Relaxed structures from a DFT study of the asymmetric 64° grain boundary (-1 -3 5)/(-2 0 1) in MnP-type NiSi

They can include metastable forms and reference structures, such as a clean host or a free molecule. Learned potentials proposed many of the starting structures, and made any amorphous part.

A form of the boundary (168 Ni and 168 Si atoms), relaxed in r2SCAN:
336
Lattice="10.0638 0 0.0094 -0.0565 12.1828 -0.0069 -4.0969 4.3693 32.7923" pbc="T T T"
Si 1.604 7.059 0.013
Si 1.263 0.343 0.127
Ni 3.888 6.834 0.158
Ni 4.826 9.322 0.242
Ni 2.533 10.679 0.55
Ni 3.491 0.999 0.612
Si 6.131 7.468 0.624
Si 5.778 0.772 0.756
Si 9.055 2.69 0.82
Ni 1.279 2.479 0.928
Si 8.654 8.164 0.899
Ni 2.203 4.972 1.014
Ni -0.094 6.315 1.322
Si 3.518 3.116 1.448
Ni 0.824 8.813 1.371
Si 3.12 8.598 1.559
Si 6.38 10.538 1.589
Si 6.041 3.813 1.68
Ni 8.66 10.299 1.666
Ni 9.68 0.608 1.799
Ni 7.355 1.956 2.108
Ni 8.27 4.44 2.193
Si 0.849 10.932 2.167
Si 0.518 4.244 2.334
Si 3.753 6.154 2.369
Ni 6.04 5.946 2.476
Ni 6.962 8.429 2.537
Si 3.378 11.663 2.476
Ni 4.699 9.798 2.905
Si 8.271 6.558 2.954
Ni 5.609 12.295 2.965
Si 1.164 1.843 3.15
Si 7.934 12.09 3.104
Si 0.747 7.269 3.238
Ni 3.437 1.608 3.308
Ni 4.397 4.088 3.354
Ni 2.077 5.458 3.715
Si 5.689 2.2 3.778
Ni 2.986 7.901 3.779
Si 5.274 7.706 3.865
Si 8.493 9.628 3.853
Si 8.26 2.906 4.034
Ni 0.728 9.396 3.955
Ni 1.675 11.891 4.054
Ni 0.429 3.594 4.521
Si 2.98 10.025 4.506
Ni -0.444 1.079 4.555
Si 5.938 5.321 4.708
Si 2.795 3.37 4.767
Ni 9.077 7.546 4.831
Ni 8.243 5.035 4.852
Si 5.489 10.831 4.854
Ni 6.787 8.936 5.214
Ni 7.767 11.358 5.232
Si 0.341 5.767 5.349
Si 3.264 0.965 5.53
Si -0.02 11.027 5.455
Ni 6.484 3.216 5.618
Si 2.925 6.445 5.695
Ni 5.531 12.896 5.925
Si 7.816 1.328 5.984
Ni 4.315 4.665 6.1
Si 7.355 6.812 6.141
Ni 5.097 7.152 6.102
Si 0.681 8.693 6.141
Ni 3.744 11.041 6.381
Si 0.424 2.408 6.51
Ni 1.774 4.425 6.511
Ni 1.317 12.432 6.492
Ni 3.033 8.597 6.569
Si 4.772 2.617 7.043
Si 8.232 4.2 7.022
Si 5.307 9.418 7.031
Si 7.981 9.799 7.041
Ni 1.342 6.857 7.331
Ni 9.027 7.823 7.415
Ni 8.875 11.816 7.417
Si 1.887 10.408 7.554
Ni 2.514 2.066 7.727
Ni 8.635 2.118 7.93
Si 4.065 12.562 8.035
Si 5.213 5.724 8.053
Si -0.394 5.686 8.23
Si 6.814 12.778 8.175
Ni 6.461 3.711 8.285
Ni 7.397 6.106 8.33
Si 0.498 13.041 8.511
Si 2.165 5.153 8.59
Ni 0.489 3.572 8.738
Si 3.741 7.964 8.716
Ni 3.978 3.891 8.773
Ni 3.987 10.353 8.85
Si 7.349 8.268 8.948
Si 0.479 8.486 8.893
Ni 6.787 10.473 8.884
Ni 0.487 10.751 9.251
Ni 2.314 12.467 9.837
Si 2.264 2.62 9.942
Ni 5.406 12.408 9.898
Ni 8.746 12.487 9.852
Si 5.541 2.556 9.971
Ni 2.016 6.976 10.022
Ni 5.543 7.015 10.025
Si -1.26 2.655 10.071
Ni -1.141 6.952 10.142
Si 7.177 5.342 10.436
Si 3.862 5.514 10.421
Si 0.424 5.327 10.517
Si -1.314 10.392 10.667
Si 2.221 10.373 10.669
Si 5.43 10.313 10.764
Ni 3.775 8.763 10.927
Ni 7.173 8.833 11.081
Ni 0.449 8.854 11.091
Si 0.485 13.122 11.189
Si 7.1 13.199 11.261
Si 3.827 13.251 11.289
Ni 0.538 3.286 11.386
Ni 3.864 3.4 11.378
Ni 7.157 3.357 11.436
Ni 2.167 5.28 12.121
Ni 5.512 5.288 12.114
Ni -1.223 5.23 12.174
Si 2.129 7.615 12.235
Si 5.487 7.62 12.232
Si -1.223 7.602 12.295
Ni -1.258 11.992 12.429
Ni 2.144 11.974 12.438
Ni 5.461 11.96 12.464
Si 3.791 10.395 12.747
Si 7.161 10.439 12.782
Si 0.436 10.465 12.761
Si -1.193 3.165 13.088
Si 2.191 3.201 13.067
Si 5.503 3.23 13.093
Ni 0.449 13.826 13.375
Ni 3.809 13.846 13.437
Ni 7.114 13.839 13.435
Si 0.477 6.012 13.538
Si 3.828 6.016 13.537
Si 7.17 6.021 13.545
Ni 3.81 8.346 13.658
Ni 0.464 8.373 13.657
Ni 7.155 8.364 13.68
Ni -1.239 10.296 14.475
Ni 2.129 10.286 14.465
Ni 5.468 10.284 14.47
Si 2.122 12.639 14.597
Si 5.458 12.63 14.628
Si -1.243 12.655 14.596
Ni -1.198 4.82 14.766
Ni 2.145 4.83 14.763
Ni 5.504 4.849 14.776
Si 0.485 3.278 15.093
Si 3.834 3.3 15.113
Si 7.175 3.295 15.127
Si -1.216 8.223 15.364
Si 2.138 8.221 15.371
Si 5.484 8.216 15.376
Ni 0.464 6.687 15.706
Ni 3.809 6.681 15.714
Ni 7.17 6.686 15.713
Si 0.444 11.031 15.853
Si 3.798 11.037 15.87
Si 7.152 11.031 15.872
Ni 0.445 13.385 15.983
Ni 3.782 13.394 16.008
Ni 7.137 13.389 16.004
Ni -1.196 3.145 16.794
Ni 2.159 3.14 16.79
Ni 5.496 3.149 16.816
Si -1.21 5.502 16.927
Si 2.143 5.497 16.928
Si 5.497 5.503 16.945
Ni -1.229 9.848 17.085
Ni 5.477 9.847 17.092
Ni 2.132 9.853 17.085
Si 0.457 8.318 17.422
Si 3.803 8.313 17.427
Si 7.158 8.311 17.434
Si -1.233 13.238 17.672
Si 2.107 13.234 17.685
Si 5.456 13.256 17.705
Ni 0.437 11.684 18.023
Ni 3.796 11.704 18.035
Ni 7.139 11.714 18.033
Si 0.483 3.904 18.17
Si 3.819 3.895 18.201
Si 7.184 3.879 18.202
Ni 0.473 6.249 18.328
Ni 3.812 6.248 18.334
Ni 7.18 6.237 18.323
Ni -1.213 8.17 19.118
Ni 2.132 8.188 19.141
Ni 5.477 8.16 19.141
Si -1.229 10.512 19.254
Si 2.113 10.518 19.262
Si 5.465 10.522 19.261
Ni -1.173 2.695 19.364
Ni 2.133 2.688 19.362
Ni 5.492 2.707 19.424
Si 0.438 13.304 19.705
Si 3.75 13.332 19.731
Si 7.134 13.369 19.71
Si -1.22 6.095 20.017
Si 5.505 6.069 20.037
Si 2.15 6.138 20.051
Ni 0.48 4.574 20.334
Ni 7.2 4.541 20.369
Ni 3.797 4.56 20.361
Si 7.164 8.932 20.504
Si 0.454 8.914 20.567
Si 3.812 8.919 20.563
Ni 7.164 11.303 20.625
Ni 0.429 11.245 20.685
Ni 3.774 11.253 20.677
Ni 2.077 13.134 21.421
Ni -1.216 13.176 21.362
Ni 5.403 13.247 21.412
Si -1.159 3.335 21.538
Si 2.114 3.283 21.51
Si 5.456 3.412 21.61
Ni -1.232 7.701 21.718
Ni 5.492 7.679 21.707
Ni 2.166 7.771 21.871
Si 0.511 6.221 22.035
Si 7.256 6.142 22.132
Si 3.72 6.161 22.129
Si 5.517 11.207 22.282
Si 2.079 11.02 22.377
Si -1.236 11.192 22.363
Ni 7.082 9.582 22.656
Si -2.863 13.879 22.718
Ni 0.398 9.519 22.774
Ni 3.925 9.557 22.776
Si 0.4 13.978 22.827
Ni -2.804 4.046 22.946
Ni 0.535 4.126 22.901
Si 3.677 13.914 22.857
Ni 3.627 4.066 22.961
Ni 5.454 5.782 23.548
Ni -0.846 6.061 23.914
Ni 1.954 6.181 23.949
Si 5.462 8.048 23.906
Si -1.408 8.265 23.85
Ni 1.963 12.642 24.026
Si 2.2 8.569 24.082
Ni 5.452 12.962 24.061
Si 3.776 11.38 24.209
Si 5.443 3.493 24.287
Ni -1.456 10.428 24.469
Ni -0.52 12.823 24.514
Si -0.873 3.756 24.624
Si 6.335 10.848 24.569
Si 0.728 10.81 24.746
Si 1.876 3.972 24.764
Ni -2.694 14.415 24.869
Ni 3.427 14.468 25.072
Si 4.054 6.126 25.244
Ni -2.934 4.718 25.381
Ni -3.086 8.711 25.383
Ni 4.6 9.677 25.468
Si -2.04 6.735 25.758
Si 0.634 7.115 25.767
Si -2.291 12.334 25.776
Si 1.169 13.916 25.756
Ni 2.908 7.937 26.23
Ni 4.624 4.102 26.306
Ni 4.168 12.109 26.287
Si 5.517 14.126 26.289
Ni 2.197 5.493 26.417
Si 5.261 7.84 26.657
Ni 0.844 9.382 26.696
Si -1.414 9.722 26.657
Ni 1.626 11.869 26.698
Si -1.875 15.206 26.814
Ni 0.41 3.638 26.874
Si 3.016 10.088 27.104
Ni -0.542 13.318 27.181
Si 5.961 5.507 27.343
Si 2.677 15.569 27.268
Si 5.6 10.767 27.449
Ni -1.825 5.176 27.566
Ni -0.845 7.598 27.585
Si 0.452 5.703 27.945
Ni -2.302 11.499 27.946
Ni -3.136 8.987 27.968
Si 3.146 13.164 28.032
Si 0.004 11.213 28.091
Ni 6.386 15.455 28.244
Si 2.962 6.509 28.293
Ni 5.512 12.94 28.277
Ni 4.266 4.643 28.744
Ni 5.213 7.138 28.843
Si -2.319 13.628 28.765
Si -2.552 6.906 28.946
Si 0.667 8.828 28.934
Ni 2.955 8.633 29.02
Si 0.252 14.333 29.021
Ni 3.864 11.076 29.084
Ni 1.544 12.446 29.445
Ni 2.504 14.926 29.491
Si 5.194 9.264 29.561
Si 4.777 14.691 29.649
Si -1.993 4.444 29.695
Ni 0.332 4.239 29.833
Si -2.33 9.976 29.845
Ni 1.242 6.736 29.893
Si 2.563 4.871 30.323
Ni -1.021 8.104 30.262
Ni -0.099 10.588 30.322
Si 2.188 10.379 30.429
Si 5.424 12.289 30.465
Si 5.092 5.602 30.631
Ni -2.328 12.093 30.606
Ni -1.414 14.577 30.69
Ni -3.739 15.926 31
Ni -2.719 6.235 31.132
Si -0.1 12.721 31.118
Si -0.439 5.996 31.21
Si 2.821 7.936 31.239
Ni 5.117 7.721 31.427
Si 2.423 13.418 31.351
Ni 6.035 10.219 31.476
Ni 3.739 11.562 31.784
Si -2.713 8.37 31.9
Ni 4.662 14.054 31.87
Si -3.113 13.843 31.979
Si 0.163 15.762 32.043
Ni 3.408 5.855 32.249
Si -0.19 9.066 32.174
Ni 2.45 15.535 32.186
Ni 1.115 7.212 32.557
Ni 2.053 9.7 32.641
Si 4.679 16.191 32.671
Si 4.337 9.475 32.786

A form of the boundary (168 Ni and 168 Si atoms), relaxed in r2SCAN:
336
Lattice="10.0638 0 -0.0034 -0.0565 12.1828 0.0008 -3.1075 4.1192 32.8458" pbc="T T T"
Si 8.401 5.134 -0.004
Si 1.595 7.051 0.002
Si 1.267 0.353 0.122
Ni 3.892 6.828 0.129
Ni 4.813 9.328 0.22
Ni 2.523 10.681 0.539
Ni 3.5 1.001 0.613
Si 6.122 7.474 0.664
Si 5.789 0.768 0.77
Si 9.067 2.702 0.813
Ni 1.285 2.481 0.924
Si 8.644 8.162 0.926
Ni 2.209 4.97 0.99
Ni -0.095 6.319 1.342
Si 3.524 3.125 1.416
Ni 0.816 8.808 1.39
Si 3.111 8.587 1.504
Si 6.372 10.513 1.584
Si 6.068 3.824 1.684
Ni 8.66 10.296 1.701
Ni 9.671 0.608 1.794
Ni 7.382 1.963 2.109
Ni 8.29 4.441 2.203
Si 0.844 10.933 2.164
Si 0.529 4.243 2.34
Si 3.767 6.178 2.34
Ni 6.048 5.946 2.523
Si 3.363 11.666 2.468
Ni 6.97 8.414 2.581
Ni 4.661 9.796 2.865
Si 8.28 6.545 3.022
Ni 5.62 12.295 2.972
Si 7.933 12.087 3.104
Si 1.142 1.835 3.152
Ni 3.418 1.625 3.26
Ni 4.385 4.11 3.306
Si 0.727 7.291 3.258
Si 5.706 2.242 3.721
Ni 2.074 5.48 3.657
Ni 2.965 7.93 3.693
Si 5.25 7.718 3.897
Si 8.501 9.628 3.901
Ni 0.736 9.424 4.01
Ni 1.661 11.886 4.045
Si 8.276 2.912 4.072
Ni 0.443 3.574 4.54
Ni 9.615 1.073 4.608
Si 2.977 10.024 4.552
Si 2.787 3.431 4.739
Si 5.963 5.307 4.747
Si 5.511 10.787 4.795
Ni 8.238 5.035 4.91
Ni 9.119 7.547 4.907
Ni 6.84 8.858 5.242
Si 0.367 5.746 5.341
Ni 7.699 11.396 5.255
Si -0.092 11.069 5.449
Si 3.274 0.906 5.452
Ni 5.596 0.777 5.588
Ni 6.534 3.205 5.626
Si 2.955 6.47 5.599
Si 7.878 1.331 6.135
Ni 4.315 4.723 6.168
Ni 5.133 7.111 6.157
Si 0.767 8.719 6.191
Si 7.443 6.785 6.273
Ni 3.838 11.022 6.397
Si 0.614 2.281 6.537
Ni 3.039 8.599 6.521
Ni 1.464 12.259 6.5
Ni 1.706 4.384 6.559
Si 4.511 2.588 6.668
Si 5.255 9.276 6.895
Si 7.947 9.8 7.032
Ni 1.472 6.801 7.296
Si 7.827 3.892 7.427
Ni 6.178 11.326 7.362
Ni 9.212 7.831 7.515
Ni -0.028 10.405 7.735
Ni 2.637 1.894 7.832
Ni 6.339 2.017 7.88
Si 2.226 10.442 7.929
Ni 9.013 2.03 8.025
Si 5.537 5.698 8.032
Si 4.344 12.601 8.039
Si -0.128 5.494 8.213
Ni 7.743 5.927 8.388
Si 2.574 5.085 8.483
Si 7.668 12.497 8.497
Si 0.837 12.686 8.546
Ni 4.381 3.747 8.689
Si 4.289 7.867 8.685
Ni 0.86 3.521 8.81
Si 0.901 8.466 8.9
Ni 4.309 10.298 8.884
Si 7.579 8.134 9.033
Ni 7.672 10.396 9.231
Ni 2.794 12.311 9.816
Ni 5.812 12.336 9.837
Si 2.678 2.519 9.971
Si 6.034 2.574 10.015
Ni 2.522 6.872 9.952
Ni -0.782 12.335 9.979
Ni -0.721 6.884 10.124
Ni 5.987 6.852 10.095
Si -0.778 2.551 10.168
Si 4.289 5.354 10.386
Si 0.89 5.247 10.484
Si 7.662 5.267 10.554
Si 2.652 10.216 10.673
Si 5.885 10.246 10.727
Si -0.709 10.203 10.752
Ni 4.278 8.651 10.934
Ni 0.963 8.707 11.107
Ni 7.601 8.728 11.161
Si 0.996 13.022 11.231
Si 7.537 13.08 11.28
Si 4.292 13.155 11.296
Ni 1.018 3.19 11.425
Ni 4.298 3.291 11.372
Ni 7.626 3.255 11.486
Ni 2.632 5.155 12.122
Ni 5.933 5.174 12.149
Ni -0.723 5.122 12.2
Si 2.632 7.474 12.22
Si -0.741 7.484 12.3
Si 5.935 7.502 12.287
Ni 2.624 11.855 12.434
Ni -0.755 11.858 12.467
Ni 5.922 11.856 12.476
Si 4.267 10.265 12.735
Si 0.94 10.329 12.768
Si 7.622 10.35 12.814
Si -0.713 3.059 13.123
Si 2.662 3.095 13.108
Si 5.956 3.118 13.127
Ni 0.926 13.719 13.415
Ni 4.271 13.726 13.456
Ni 7.582 13.732 13.452
Si 0.962 5.887 13.563
Si 4.274 5.908 13.568
Si 7.638 5.896 13.558
Ni 0.959 8.238 13.665
Ni 4.264 8.235 13.694
Ni 7.635 8.252 13.687
Ni -0.748 10.183 14.481
Ni 2.61 10.169 14.476
Ni 5.934 10.17 14.488
Si -0.764 12.543 14.62
Si 2.596 12.517 14.607
Si 5.93 12.516 14.643
Ni -0.732 4.708 14.801
Ni 2.623 4.716 14.803
Ni 5.973 4.735 14.806
Si 0.956 3.173 15.13
Si 4.307 3.181 15.142
Si 7.644 3.186 15.159
Si -0.743 8.111 15.381
Si 2.608 8.103 15.4
Si 5.962 8.101 15.393
Ni 0.932 6.573 15.727
Ni 4.286 6.565 15.746
Ni 7.644 6.568 15.734
Si 0.923 10.914 15.874
Si 4.272 10.916 15.884
Si 7.627 10.908 15.882
Ni 0.925 13.27 16.001
Ni 4.253 13.274 16.025
Ni 7.611 13.273 16.015
Ni -0.722 3.032 16.829
Ni 2.636 3.031 16.819
Ni 5.963 3.034 16.844
Si -0.738 5.396 16.963
Si 2.616 5.388 16.96
Si 5.965 5.39 16.971
Ni -0.756 9.736 17.11
Ni 2.602 9.739 17.099
Ni 5.956 9.731 17.118
Si 4.281 8.201 17.445
Si 0.926 8.203 17.451
Si 7.632 8.193 17.463
Si -0.756 13.118 17.685
Si 2.582 13.124 17.703
Si 5.933 13.132 17.714
Ni 0.916 11.569 18.038
Ni 4.266 11.588 18.041
Ni 7.621 11.596 18.043
Si 0.959 3.788 18.202
Si 4.293 3.787 18.237
Si 7.653 3.762 18.225
Ni 0.954 6.134 18.356
Ni 4.279 6.135 18.369
Ni 7.637 6.121 18.363
Ni -0.746 8.052 19.158
Ni 2.625 8.069 19.151
Ni 5.93 8.066 19.18
Si -0.749 10.408 19.287
Si 2.615 10.396 19.276
Si 5.927 10.417 19.282
Ni -0.694 2.572 19.392
Ni 2.618 2.578 19.388
Ni 5.963 2.585 19.429
Si 0.932 13.186 19.718
Si 4.227 13.209 19.736
Si 7.602 13.246 19.721
Si -0.733 5.955 20.031
Si 2.621 6.039 20.109
Si 5.949 5.975 20.076
Ni 0.966 4.448 20.368
Ni 4.265 4.449 20.411
Ni 7.644 4.447 20.377
Si 7.63 8.821 20.545
Si 0.953 8.802 20.557
Si 4.257 8.831 20.625
Ni 7.612 11.182 20.645
Ni 0.955 11.13 20.695
Ni 4.256 11.149 20.722
Ni -0.738 13.049 21.358
Ni 5.871 13.114 21.419
Si 2.596 3.149 21.548
Ni 2.59 13.013 21.473
Si -0.648 3.224 21.564
Si 5.893 3.282 21.614
Ni -0.713 7.576 21.683
Ni 5.925 7.598 21.737
Ni 2.61 7.653 21.911
Si 1.004 6.059 22.117
Si 7.598 6.101 22.093
Si 4.236 6.088 22.171
Si -0.774 11.037 22.291
Si 5.999 11.057 22.361
Si 2.6 10.95 22.459
Ni 7.609 9.42 22.72
Ni 0.902 9.453 22.749
Si 7.666 13.753 22.676
Si 0.854 13.731 22.83
Ni 7.67 3.969 22.865
Ni 4.367 9.433 22.893
Si 4.211 13.785 22.874
Ni 1.077 3.968 23.008
Ni 4.095 3.993 23.028
Ni -0.783 5.908 23.614
Si -0.691 8.17 23.812
Si 5.987 7.838 23.944
Ni 2.579 6.006 23.961
Ni 6.029 12.783 24.035
Si 2.599 8.437 24.159
Ni 2.507 12.557 24.156
Si 6.052 3.618 24.299
Si -0.78 3.807 24.347
Si 4.315 11.22 24.361
Ni -0.854 10.377 24.457
Si 7.016 10.81 24.632
Si 2.545 3.703 24.806
Si 1.352 10.607 24.812
Ni -2.124 14.275 24.819
Si 4.662 5.862 24.916
Ni 0.55 14.287 24.965
Ni 4.251 14.41 25.013
Ni 6.916 5.899 25.11
Ni -2.324 8.473 25.329
Si -0.939 12.412 25.417
Ni 0.711 4.978 25.482
Ni 5.417 9.503 25.548
Si -1.058 6.504 25.812
Si 1.634 7.028 25.949
Si 2.377 13.717 26.176
Ni 5.424 4.045 26.345
Ni 3.85 7.705 26.323
Ni 5.182 11.92 26.286
Si 6.275 14.024 26.307
Ni 3.051 5.283 26.448
Si -0.555 9.519 26.571
Si 6.122 7.585 26.654
Ni 1.756 9.193 26.688
Ni 2.574 11.581 26.676
Si -0.99 14.973 26.71
Si 3.934 9.834 27.245
Ni 0.354 13.1 27.219
Ni 1.293 15.527 27.256
Si 6.981 5.235 27.396
Si 3.615 15.399 27.393
Si 6.522 10.558 27.503
Ni -0.811 4.908 27.589
Ni 0.049 7.446 27.602
Ni -2.231 8.757 27.938
Ni -1.35 11.27 27.934
Si 1.378 5.517 28.049
Si 0.926 10.997 28.097
Si 4.101 12.874 28.106
Ni 7.337 15.231 28.233
Si 3.912 6.28 28.292
Ni 6.445 12.731 28.305
Ni 5.228 4.419 28.8
Ni 6.152 6.88 28.835
Si -1.388 13.392 28.772
Si -1.613 6.676 28.944
Si 1.639 8.586 28.948
Si 1.182 14.063 29.124
Ni 3.923 8.374 29.152
Ni 4.814 10.824 29.188
Ni 2.504 12.194 29.538
Si 6.161 9.014 29.587
Ni 3.471 14.68 29.584
Si -1.044 4.217 29.74
Si 5.747 14.469 29.692
Si -1.392 9.759 29.823
Ni 1.269 4.009 29.873
Ni 2.228 6.508 29.98
Ni -0.081 7.89 30.264
Ni 0.841 10.359 30.321
Si 3.526 4.638 30.377
Si 3.122 10.127 30.505
Si 6.359 12.062 30.505
Ni -1.402 11.863 30.642
Si 6.044 5.372 30.68
Ni -0.494 14.341 30.736
Ni -1.771 6.008 31.143
Ni -2.782 15.697 31.051
Si 0.821 12.48 31.16
Si 0.517 5.791 31.261
Si 3.778 7.718 31.34
Si 3.365 13.179 31.429
Ni 6.072 7.496 31.454
Ni 6.983 9.986 31.503
Si -1.755 8.142 31.918
Ni 4.68 11.334 31.854
Ni 5.604 13.823 31.921
Si -2.179 13.602 32.032
Si 1.1 15.537 32.075
Si 0.767 8.83 32.18
Ni 3.388 15.304 32.231
Ni 4.365 5.623 32.305
Ni 2.076 6.977 32.624
Ni 2.996 9.476 32.716
Si 5.621 15.951 32.723
